Relaxed surfaces of SrSbFeO5 (Pbam)

Miller indices refer to the conventional cell with roughly a = 7.7 Å, b = 8.9 Å, c = 6.1 Å. A slab's termination, or an adsorbate's site, needn't be the most stable one. Unless it was free, the lattice is the bulk crystal's, which may come from another functional.

A (100) slab (16 Fe, 80 O, 16 Sb and 16 Sr atoms), relaxed in r2SCAN+U:
128
Lattice="10.7786 0 0 -3.819 10.0793 0 0 0 29.5424" pbc="T T F"
O 4.956 0.299 7.717
O 6.679 2.83 7.71
O 8.436 5.339 7.717
O -0.619 7.87 7.71
Sr 4.672 4.216 8.121
Sr -2.627 9.256 8.121
O 7.753 0.153 8.333
O 9.564 2.775 8.333
O 0.455 5.192 8.333
O 2.265 7.814 8.333
Fe 0.612 3.298 8.472
Fe 4.092 8.338 8.472
Sb 6.244 1.244 8.878
O 1.036 1.447 8.874
O 2.494 3.558 8.874
Sb 8.009 3.8 8.878
Sb -1.055 6.283 8.878
O 4.516 6.487 8.874
O 5.974 8.597 8.874
Sb 0.71 8.84 8.878
Fe 2.806 1.783 9.703
O 4.744 2.253 9.684
O 6.533 4.844 9.684
Fe 6.286 6.823 9.703
O -2.555 7.293 9.684
O -0.766 9.884 9.684
Sr 9.549 0.849 9.979
Sr 2.25 5.889 9.979
O 7.498 2.265 10.119
O 0.199 7.305 10.119
O -1.458 4.728 10.201
O 2.022 9.767 10.201
O 2.217 2.191 11.562
O 3.889 4.757 11.589
O 5.696 7.23 11.562
O -3.41 9.797 11.589
Sr 5.963 3.325 11.819
Sr -1.336 8.365 11.819
Fe -0.905 4.346 12.042
Fe 2.575 9.386 12.042
O -0.573 2.318 12.058
O 1.109 4.754 12.058
O 2.907 7.358 12.058
O 4.589 9.793 12.058
Sb 0.882 1.27 12.808
Sb 2.604 3.764 12.808
Sb 4.362 6.31 12.808
Sb 6.084 8.804 12.808
O 6.127 1.055 12.856
O 8.144 3.975 12.856
O -1.171 6.095 12.856
O 0.845 9.015 12.856
O 2.377 0.285 13.559
Fe 4.377 0.699 13.613
O 4.055 2.716 13.559
O 5.857 5.325 13.559
Fe 7.857 5.738 13.613
O 7.535 7.755 13.559
Sr 8.323 1.695 13.846
Sr 1.024 6.735 13.846
O 10.383 0.273 14.021
O 1.255 2.855 14.037
O 3.084 5.313 14.021
O 4.735 7.894 14.037
O 4.904 0.335 15.507
O 6.734 2.793 15.522
O 8.384 5.375 15.507
O -0.565 7.832 15.522
Sr 4.673 4.215 15.697
Sr -2.625 9.255 15.697
Fe 0.728 3.218 15.93
Fe 4.208 8.258 15.93
O 7.705 0.196 15.985
O 9.506 2.805 15.985
O 0.406 5.236 15.985
O 2.207 7.845 15.985
Sb 6.254 1.245 16.735
O 1.014 1.456 16.688
O 2.478 3.575 16.688
Sb 8.011 3.79 16.735
Sb -1.045 6.284 16.735
O 4.494 6.495 16.688
O 5.958 8.615 16.688
Sb 0.713 8.83 16.735
Fe 2.744 1.826 17.503
O 4.758 2.234 17.484
O 6.556 4.838 17.484
Fe 6.224 6.866 17.503
O -2.541 7.274 17.484
O -0.743 9.878 17.484
Sr 9.612 0.806 17.724
Sr 2.313 5.845 17.724
O 7.538 2.238 17.954
O -1.433 4.711 17.981
O 0.239 7.278 17.954
O 2.047 9.75 17.981
O 2.191 2.208 19.344
O 5.671 7.248 19.344
O 3.847 4.786 19.425
O -3.452 9.826 19.425
Sr 5.898 3.37 19.563
Sr -1.401 8.41 19.563
Fe -0.845 4.304 19.84
Fe 2.635 9.344 19.84
O -0.597 2.326 19.86
O 1.093 4.773 19.86
O 2.883 7.366 19.86
O 4.573 9.813 19.86
O 6.141 1.039 20.667
Sb 0.878 1.281 20.667
Sb 2.593 3.765 20.667
O 8.163 3.969 20.667
O -1.158 6.079 20.667
Sb 4.358 6.321 20.667
Sb 6.073 8.804 20.667
O 0.864 9.008 20.667
Fe 4.259 0.781 21.068
Fe 7.739 5.82 21.068
O 2.433 0.255 21.211
O 4.103 2.675 21.211
O 5.912 5.295 21.211
O 7.583 7.714 21.211
Sr 8.319 1.698 21.421
Sr 1.02 6.738 21.421
O 10.326 0.312 21.834
O 1.306 2.819 21.827
O 3.028 5.352 21.834
O 4.786 7.859 21.827
